Relaxed structures: amorphous Sb34Te50Se16

A learned potential made each cell by melting and quenching, and DFT then relaxed it at 0 K.

A cell of the glass, with its volume free (34 Sb, 16 Se and 50 Te atoms), relaxed in r2SCAN+rVV10:
100
Lattice="15.0143 0 0 0 15.0143 0 0 0 15.0143" pbc="T T T"
Se 5.706 12.029 0.139
Sb 3.998 10.081 0.365
Sb 13.138 0.359 0.727
Sb 3.35 6.27 0.758
Sb 10.751 10.228 0.924
Sb 5.729 2.969 1.244
Sb 7.547 7.674 1.233
Te 7.157 0.476 1.569
Te 9.33 12.517 2.004
Te 0.288 9.167 2.088
Te 11.121 5.181 2.232
Te 2.098 11.353 2.401
Sb 9.32 2.771 2.499
Te 14.506 5.07 2.703
Te 5.642 9.215 2.676
Se 7.146 4.425 2.802
Se 12.024 1.481 3.005
Te 3.66 2.081 3.04
Te 0.63 0.432 3.245
Te 2.182 5.717 3.215
Te 13.812 12.869 3.158
Te 9.421 8.296 3.356
Te 12.589 10.301 3.7
Te 4.556 12.891 3.904
Sb 8.382 10.868 4.118
Sb 6.117 0.236 4.186
Sb 11.469 14.157 4.158
Te 13.348 6.568 4.734
Se 9.128 2.133 5.028
Sb 14.164 1.886 5.201
Te 2.343 8.83 5.296
Te 3.811 3.523 5.393
Se 8.186 14.025 5.385
Sb 2.679 14.699 5.481
Sb 4.683 7.111 5.626
Te 10.813 11.236 5.704
Sb 9.87 4.515 5.917
Se 13.011 14.875 6.365
Te 1.019 12.608 6.48
Te 6.232 9.163 6.846
Sb 3.391 11.074 6.782
Sb 6.082 2.263 6.982
Te 7.308 5.126 7.013
Se 10.836 7.233 7.019
Sb 6.664 12.654 6.997
Te 14.513 5.551 7.094
Te 1.272 1.798 7.309
Se 14.026 9.442 7.369
Sb 10.415 0.636 7.838
Te 4.768 14.631 7.817
Sb 1.37 7.893 8.017
Sb 9.445 9.163 8.043
Te 11.262 3.371 8.085
Te 3.79 6.094 8.11
Se 8.744 12.639 8.644
Sb 13.049 11.518 8.804
Sb 12.851 7.472 8.867
Sb 0.009 14.863 8.913
Se 2.694 10.147 9.14
Te 7.922 1.134 9.244
Te 4.476 3.134 9.281
Sb 5.201 8.951 9.577
Sb 6.864 5.361 9.954
Te 11.267 9.784 10.222
Te 11.578 14.884 10.318
Te 8.197 7.937 10.354
Se 5.513 11.495 10.357
Te 13.652 1.844 10.522
Te 0.927 4.254 10.522
Sb 8.917 3.314 10.66
Te 2.292 14.508 10.659
Se 14.591 11.833 10.785
Te 0.1 8.168 10.898
Sb 8.018 11.739 11.082
Te 12.015 5.44 11.264
Te 4.728 1.273 11.386
Te 3.199 7.543 12.124
Sb 3.501 4.656 12.172
Sb 14.561 5.838 12.449
Te 7.697 13.931 12.675
Sb 0.964 1.017 12.75
Te 7.084 2.501 12.783
Te 13.582 10.274 12.832
Sb 10.485 7.215 13.107
Se 2.468 11.306 13.07
Sb 4.553 13.125 13.138
Sb 11.458 2.776 13.215
Te 6.442 5.292 13.152
Se 14.211 14.214 13.207
Te 5.674 8.368 13.322
Te 11.608 12.068 13.917
Te 10.556 0.417 14.532
Se 2.411 4.189 14.513
Se 8.623 9.313 14.473
Te 13.85 3.01 14.682
Te 12.716 7.914 14.657
Te 1.37 8.095 14.744
Sb 0.833 12.5 14.735
Te 9.779 4.864 14.781
Te 2.68 14.777 14.908

A cell of the glass, with its volume free (34 Sb, 16 Se and 50 Te atoms), relaxed in r2SCAN+rVV10:
100
Lattice="15.0904 0 0 0 15.0904 0 0 0 15.0904" pbc="T T T"
Te 2.387 9.953 0.04
Sb 8.055 3.378 0.147
Te 14.981 5.515 0.453
Te 2.064 14.05 0.55
Te 10.427 12.387 0.654
Sb 6.708 14.471 0.737
Te 10.543 4.734 0.75
Sb 8.326 9.73 0.754
Te 13.214 9.431 1.008
Sb 0.131 11.822 1.148
Sb 4.106 11.969 1.335
Te 8.996 0.966 1.366
Te 13.348 1.396 1.572
Sb 5.097 7.453 1.945
Se 6.625 4.224 2.125
Te 2.288 8.117 2.129
Se 8.81 7.611 2.419
Te 0.617 2.365 2.643
Te 4.524 0.889 2.799
Se 5.623 9.892 2.829
Se 7.28 12.859 2.822
Sb 11.562 3.36 3.249
Te 13.892 13.628 3.214
Te 13.401 5.469 3.296
Sb 11.898 8.302 3.29
Sb 1.632 14.801 3.275
Se 2.883 12.032 3.6
Sb 7.078 2.231 3.907
Se 10.776 10.775 3.951
Se 14.351 9.106 4.135
Te 10.817 14.872 4.526
Sb 8.292 9.012 4.577
Te 3.1 3.718 4.659
Sb 5.06 13.949 4.823
Sb 4.217 9.648 5.066
Sb 8.665 13.206 5.123
Te 9.216 3.88 5.23
Te 5.955 7.288 5.299
Te 14.483 11.956 5.391
Te 2 6.851 5.493
Te 13.127 2.261 5.627
Te 5.465 3.35 6.024
Se 7.164 0.03 6.112
Se 10.135 7.801 6.052
Sb 11.497 10.11 6.381
Te 5.869 11.438 6.54
Te 14.95 8.336 6.555
Sb 10.502 1.763 6.734
Te 3.063 14.808 6.757
Sb 1.872 4.596 7.133
Te 14.828 14.134 7.142
Sb 14.026 4.453 7.295
Te 9.723 11.544 8.065
Te 12.183 14.099 8.07
Sb 8.003 5.727 8.17
Te 5.288 7.01 8.325
Sb 7.609 9.607 8.34
Sb 1.055 11.263 8.687
Sb 4.105 12.965 8.699
Te 10.749 4.146 8.815
Te 14.808 2.318 8.957
Se 0.655 6.383 9.387
Te 13.558 10.485 9.353
Se 6.938 3.731 9.539
Se 5.435 15.043 9.514
Te 9.279 0.335 9.794
Te 9.252 7.63 9.921
Sb 13.46 7.24 10.226
Te 1.507 13.664 10.325
Te 2.589 9.707 10.548
Te 6.508 10.952 10.506
Se 3.166 2.993 10.622
Sb 13.05 13.182 10.653
Sb 9.134 2.934 10.842
Te 4.558 6.898 11.123
Sb 0.64 3.924 11.177
Te 12.568 1.072 11.316
Sb 7.1 13.999 11.266
Se 10.804 12.479 11.673
Te 12.484 5.061 11.928
Sb 5.608 4.429 12.019
Sb 3.717 0.895 12.12
Sb 7.322 8.052 12.15
Sb 2.472 11.863 12.384
Te 14.471 8.516 12.559
Te 14.933 1.574 12.835
Te 6.455 1.296 12.946
Se 4.79 12.774 12.924
Se 7.773 5.585 13.044
Te 1.676 6.282 13.373
Te 10.919 1.1 13.634
Te 9.791 8.689 13.681
Sb 11.932 11.123 13.665
Te 14.151 12.958 13.898
Te 8.174 12.558 14.133
Sb 12.814 6.934 14.245
Sb 12.791 3.219 14.439
Te 2.823 2.129 14.637
Te 3.758 4.762 14.575
Te 5.745 8.851 14.62

A cell of the glass, with its volume free (34 Sb, 16 Se and 50 Te atoms), relaxed in r2SCAN+rVV10:
100
Lattice="15.0789 0 0 0 15.0789 0 0 0 15.0789" pbc="T T T"
Sb 11.18 9.856 0.05
Te 1.217 13.841 0.094
Te 3.359 1.269 0.158
Te 3.991 7.792 0.25
Se 7.459 0.966 1
Te 4.32 3.732 1.088
Se 9.844 12.987 1.329
Te 4.111 11.595 1.377
Se 15.031 1.849 1.468
Te 10.931 7.532 1.624
Se 10.354 3.874 1.687
Te 7.02 6.224 1.806
Te 13.308 10.878 1.758
Sb 11.168 1.475 2.211
Sb 1.249 4.063 2.32
Se 7.583 10.074 2.405
Sb 1.584 12.28 2.475
Te 0.397 8.491 2.614
Sb 8.058 14.233 2.769
Sb 7.973 3.787 3.049
Te 13.626 4.997 3.211
Sb 4.543 14.689 3.166
Te 2.618 6.8 3.409
Sb 5.275 10.225 3.556
Sb 13.609 2.019 3.738
Sb 8.491 7.919 3.691
Se 2.109 14.363 3.994
Se 9.542 0.84 4.11
Te 13.388 14.063 4.38
Sb 12.429 10.976 4.545
Te 5.353 4.187 4.814
Se 9.371 5.11 4.805
Se 11.497 8.524 4.878
Te 1.702 2.853 4.992
Se 10.143 12.273 5.132
Te 5.613 12.73 5.112
Te 5.55 1.374 5.203
Se 2.727 10.143 5.233
Te 6.121 7.623 5.52
Te 14.178 6.012 5.777
Sb 1.95 5.509 5.868
Te 11.701 2.583 6.244
Te 0.244 10.566 6.236
Te 8.681 10.701 6.522
Sb 3.028 12.412 6.498
Sb 7.465 5.368 6.618
Sb 12.066 14.844 6.723
Te 7.771 14.568 7.24
Sb 14.28 3.183 7.428
Sb 10.969 9.144 7.397
Te 8.112 2.279 7.654
Te 9.935 6.62 8.005
Se 3.399 0.185 8.174
Te 13.14 11.543 8.186
Te 14.263 0.33 8.483
Sb 1.444 9.299 8.579
Te 4.613 11.394 8.714
Sb 9.751 13.229 8.898
Te 14.33 7.55 9.017
Te 5.71 2.638 9.148
Te 5.542 6.289 9.289
Te 12.544 4.216 9.423
Te 1.719 4.458 9.54
Sb 5.492 13.998 9.658
Te 6.841 8.693 9.825
Te 0.503 11.772 9.809
Se 10.012 0.425 10.136
Sb 2.085 0.31 10.344
Sb 7.373 4.522 10.546
Se 10.475 9.592 10.485
Sb 12.491 1.444 10.786
Te 7.838 12.239 10.824
Sb 13.139 9.893 10.864
Sb 9.249 7.332 10.995
Te 3.219 2.882 11.26
Sb 14.522 5.176 11.259
Te 2.569 8.293 11.542
Sb 2.834 11.225 11.809
Se 3.742 14.003 11.862
Te 11.705 12.144 12.104
Te 6.805 0.874 12.363
Te 13.6 14.142 12.385
Te 14.861 2.478 12.566
Te 10.58 3.048 12.611
Sb 5.373 8.423 12.56
Sb 9.006 14.142 12.625
Te 11.618 5.826 12.775
Se 5.201 10.998 12.948
Te 6.609 4.773 13.193
Te 13.075 8.422 13.549
Te 8.456 8.617 13.611
Sb 3.548 5.329 13.927
Te 0.841 11.392 13.932
Sb 12.801 2.795 14.471
Te 0.643 5.474 14.629
Sb 5.729 14.723 14.647
Te 12.168 0.013 14.74
Te 8.06 12.281 14.716
Sb 9.153 6.137 14.832
Sb 1.095 8.273 14.924

A cell of the glass, with its volume free (34 Sb, 16 Se and 50 Te atoms), relaxed in r2SCAN+rVV10:
100
Lattice="15.0622 0 0 0 15.0622 0 0 0 15.0622" pbc="T T T"
Se 6.068 2.59 0.529
Te 1.375 3.14 0.53
Te 8.722 14.691 0.665
Sb 7.819 6.639 0.754
Te 13.037 5.477 0.95
Sb 3.989 9.708 1.018
Te 13.308 11.257 0.977
Te 11.586 14.96 1.221
Te 5.801 12.359 1.411
Sb 1.553 6.455 1.459
Sb 0.569 12.796 1.651
Sb 7.711 10.42 2.242
Te 3.793 4.861 2.291
Te 3.645 0.137 2.426
Te 14.134 3.187 2.5
Te 9.404 3.389 2.468
Se 14.296 14.817 2.458
Te 1.701 9.021 2.691
Te 9.915 7.807 2.838
Te 5.826 8.419 3.073
Sb 10.992 1.24 3.671
Te 11.818 9.621 3.971
Sb 2.621 2.108 4.131
Sb 5.47 13.73 4.138
Sb 6.941 2.482 4.333
Sb 11.458 5.483 4.328
Te 8.851 14.6 4.316
Te 3.545 11.618 4.445
Te 12.656 13.511 4.452
Te 13.833 7.112 4.554
Te 0.37 4.745 4.66
Te 6.916 5.311 4.92
Te 14.537 11.46 5.146
Te 7.609 11.376 5.189
Se 1.267 0.338 5.398
Te 4.289 6.009 5.705
Sb 5.375 9.693 5.653
Se 4.586 2.181 5.987
Se 12.055 3.59 6.182
Se 9.981 6.602 6.206
Sb 10.261 9.824 6.388
Te 8.587 1.562 6.451
Te 1.499 9.316 6.567
Te 11.063 12.659 6.755
Te 4.637 14.813 6.906
Sb 2.33 12.064 7.138
Sb 0.238 1.704 7.323
Te 1.693 5.224 7.497
Sb 13.472 11.63 7.912
Sb 11.099 5.071 8.029
Sb 5.895 5.241 7.955
Te 7.169 7.763 8.124
Se 12.308 9.22 8.111
Te 4.931 11.725 8.345
Se 15.009 14.37 8.277
Te 14.269 5.754 8.631
Te 8.71 3.619 8.706
Se 12.23 1.601 9.042
Sb 3.787 8.443 9.123
Te 2.315 2.546 9.207
Se 8.606 10.746 9.225
Sb 0.891 8.923 9.362
Te 9.08 14.353 9.636
Se 1.247 11.478 9.868
Sb 6.282 14.664 10.142
Te 4.093 5.838 10.252
Sb 10.768 10.07 10.378
Se 12.303 12.86 10.382
Sb 13.723 0.007 10.508
Sb 10.162 1.766 10.636
Te 2.673 0.242 10.946
Sb 14.535 3.965 10.926
Se 9.973 7.646 10.908
Sb 7.463 8.536 10.861
Sb 3.664 11.821 11.035
Te 6.526 2.1 11.493
Se 4.378 9.348 11.484
Te 11.817 4.531 11.881
Te 6.598 5.821 11.889
Sb 12.948 7.315 11.884
Se 13.978 10.078 12.184
Te 0.442 6.134 12.487
Te 6.188 13.058 12.522
Te 11.689 0.354 12.865
Sb 9.001 13.91 12.873
Sb 4.425 1.096 13.113
Sb 12.795 12.423 13.06
Te 3.125 3.649 13.182
Te 10.134 11.353 13.452
Te 14.618 1.903 13.825
Se 8.796 5.396 13.814
Te 2.216 11.068 13.824
Te 1.168 13.649 14.055
Te 3.155 7.458 14.353
Sb 12.178 3.203 14.517
Te 11.981 7.854 14.49
Te 7.126 9.032 14.589
Sb 14.655 9.252 14.599
Sb 8.563 2.477 14.898
Sb 5.163 5.065 14.862

A cell of the glass, with its volume free (34 Sb, 16 Se and 50 Te atoms), relaxed in r2SCAN+rVV10:
100
Lattice="15.0418 0 0 0 15.0418 0 0 0 15.0418" pbc="T T T"
Se 9.572 1.682 0.141
Te 5.023 9.059 0.188
Te 2.954 5.383 0.64
Sb 1.788 10.556 0.806
Sb 8.037 14.242 1.048
Sb 7.619 10.427 1.111
Te 10.075 12.336 1.316
Te 11.794 2.996 1.384
Se 0.543 8.357 1.447
Sb 9.682 6.762 1.577
Sb 5.465 6.706 1.699
Te 14.543 12.176 1.695
Te 0.696 1.186 1.759
Sb 13.002 0.488 2.089
Sb 3.477 3.032 2.406
Se 6.111 12.822 2.404
Te 13.973 4.582 2.72
Te 12.028 8.139 2.731
Se 5.984 3.659 2.986
Sb 1.695 6.351 3.318
Te 7.831 7.918 3.328
Se 9.217 0.091 3.463
Sb 14.796 9.632 3.769
Te 3.72 0.2 3.982
Te 2.504 10.641 3.962
Te 0.682 13.316 3.968
Te 3.825 8.086 4.158
Te 10.117 4.039 4.255
Sb 7.538 12.998 4.543
Sb 10.502 9.712 4.596
Sb 11.802 12.37 4.599
Se 13.041 0.872 4.707
Sb 7.925 1.95 4.761
Sb 0.2 2.351 4.784
Se 2.766 4.328 4.831
Sb 12.747 5.895 4.926
Sb 5.427 5.008 5.267
Te 0.122 7.447 5.613
Te 6.054 10.73 5.814
Te 5.822 14.985 5.772
Te 14.274 11.923 6.014
Te 8.565 5.437 6.165
Te 1.881 0.594 6.486
Se 11.544 8.543 6.691
Te 14.168 4.027 6.914
Te 10.167 12.726 6.94
Sb 11.673 2.504 7.144
Se 5.386 3.171 7.071
Te 8.493 10.422 7.174
Te 8.81 1.13 7.414
Te 3.263 12.047 7.659
Te 2.843 8.867 7.824
Te 6.224 7.167 7.964
Sb 7.821 3.654 8.334
Sb 12.661 10.295 8.348
Te 2.363 6.035 8.358
Te 12.745 0.218 8.544
Te 0.333 0.992 8.958
Sb 5.375 10.59 9.126
Se 14.197 8.417 9.238
Te 12.317 5.948 9.288
Te 7.17 12.85 9.361
Sb 8.618 7.813 9.472
Te 1.124 12.128 9.471
Sb 4.804 5.33 9.624
Te 10.789 3.636 9.688
Te 5.618 0.004 10.017
Sb 1.598 9.403 10.33
Te 10.653 10.062 10.37
Sb 0.487 4.131 10.459
Se 13.262 12.382 10.945
Se 7.469 9.54 11.05
Te 9.451 0.052 11.221
Te 2.938 2.805 11.214
Te 8.645 5.867 11.474
Sb 12.694 7.471 11.697
Te 4.041 10.545 11.699
Sb 3.322 13.341 11.671
Sb 14.055 14.735 11.827
Se 6.933 3.099 11.89
Te 4.288 6.967 11.877
Se 14.16 2.758 12.354
Te 0.38 6.467 12.363
Sb 6.943 0.589 12.477
Sb 11.316 11.876 12.593
Sb 10.944 1.646 13.027
Sb 6.965 7.62 13.042
Te 0.371 10.589 13.269
Sb 5.047 4.197 13.506
Te 11.631 5.608 13.724
Te 1.196 14.111 13.672
Te 7.154 12.214 13.818
Sb 1.821 1.955 13.86
Se 12.424 14.629 13.881
Te 12.832 10.017 14.202
Sb 14.176 4.626 14.25
Te 4.569 13.111 14.302
Te 9.486 8.775 14.558
Te 4.533 1.603 14.897
Se 7.058 5.377 14.9

A cell of the glass, with its volume free (34 Sb, 16 Se and 50 Te atoms), relaxed in r2SCAN+rVV10:
100
Lattice="15.0765 0 0 0 15.0765 0 0 0 15.0765" pbc="T T T"
Sb 12.982 6.643 0.015
Te 15.014 0.697 0.05
Sb 2.574 7.585 0.228
Te 1.155 4.026 0.339
Sb 7.192 13.434 0.361
Te 7.673 10.521 0.808
Te 11.083 0.54 0.886
Sb 13.187 2.324 1.531
Sb 1.458 13.059 1.76
Se 4.456 6.916 1.983
Sb 5.108 10.348 1.963
Se 13.828 12.832 1.998
Te 13.999 9.888 2.129
Te 4.57 13.114 2.159
Te 5.532 1.362 2.486
Te 14.06 7.041 2.592
Sb 10.674 12.405 2.715
Sb 8.432 1.843 2.851
Te 2.16 3.71 2.901
Te 1.588 10.344 2.881
Te 6.664 4.105 2.95
Te 8.702 6.372 3.104
Te 8.237 13.717 3.149
Se 11.257 4.287 3.449
Te 10.292 9.617 3.4
Sb 2.532 6.442 3.755
Se 13.201 1.091 3.87
Se 1.643 14.606 3.876
Te 6.727 8.064 4.2
Sb 10.945 6.464 4.933
Se 11.699 12.911 5.026
Sb 3.563 13.441 5.242
Sb 12.926 10.467 5.27
Te 3.838 9.484 5.541
Sb 11.998 2.843 5.565
Se 4.81 0.641 5.693
Te 8.693 1.603 5.67
Sb 0.403 1.971 5.673
Te 8.727 9.339 5.71
Se 14.212 4.258 5.913
Te 3.878 5.166 5.851
Sb 7.776 4.252 6.117
Te 14.934 7.974 6.123
Te 0.005 12.037 6.262
Te 8.873 12.889 6.863
Sb 5.057 7.464 7.105
Te 13.705 0.496 7.363
Te 10.201 5.257 7.389
Sb 1.511 9.853 7.419
Te 11.365 9.956 7.673
Se 2.027 2.669 7.858
Te 6.285 12.805 7.907
Te 2.456 13.576 8.011
Sb 3.994 0.908 8.148
Te 6.199 3.627 8.407
Sb 13.212 7.631 8.578
Te 6.587 10.095 8.87
Te 10.359 14.133 8.88
Te 0.205 5.446 9.109
Sb 8.328 1.99 9.284
Te 3.181 7.511 9.272
Sb 12.604 12.197 9.356
Sb 0.365 1.168 9.621
Sb 13.388 3.249 9.834
Te 14.763 9.538 10.016
Te 7.386 7.15 10.334
Te 4.245 9.912 10.408
Sb 9.472 9.245 10.452
Se 9.766 3.708 10.577
Sb 7.944 13.153 11.198
Te 6.852 0.695 11.303
Te 11.532 1.198 11.326
Te 2.582 3.005 11.278
Te 11.467 7.319 11.283
Te 1.442 12.435 11.421
Te 13.653 14.402 11.382
Se 11.278 11.405 11.451
Sb 3.596 14.422 11.743
Sb 0.815 5.479 11.887
Te 13.602 3.998 12.547
Sb 12.988 9.482 12.52
Se 6.758 3.9 12.62
Te 5.475 12.438 12.556
Sb 8.939 5.326 12.665
Sb 6.259 8.444 12.678
Se 8.388 10.107 12.71
Te 3.874 6.292 13.104
Se 14.916 7.656 13.63
Sb 9.706 1.641 13.711
Te 9.478 13.46 13.656
Te 0.35 11.63 13.823
Sb 3.359 2.747 13.921
Se 3.084 0.118 14.149
Te 3.822 10.054 14.525
Se 10.261 4.057 14.591
Sb 13.322 13.556 14.551
Sb 5.758 4.932 14.833
Te 7.655 7.047 14.867
Te 6.714 1.349 15.005
Te 11.319 8.964 15.025
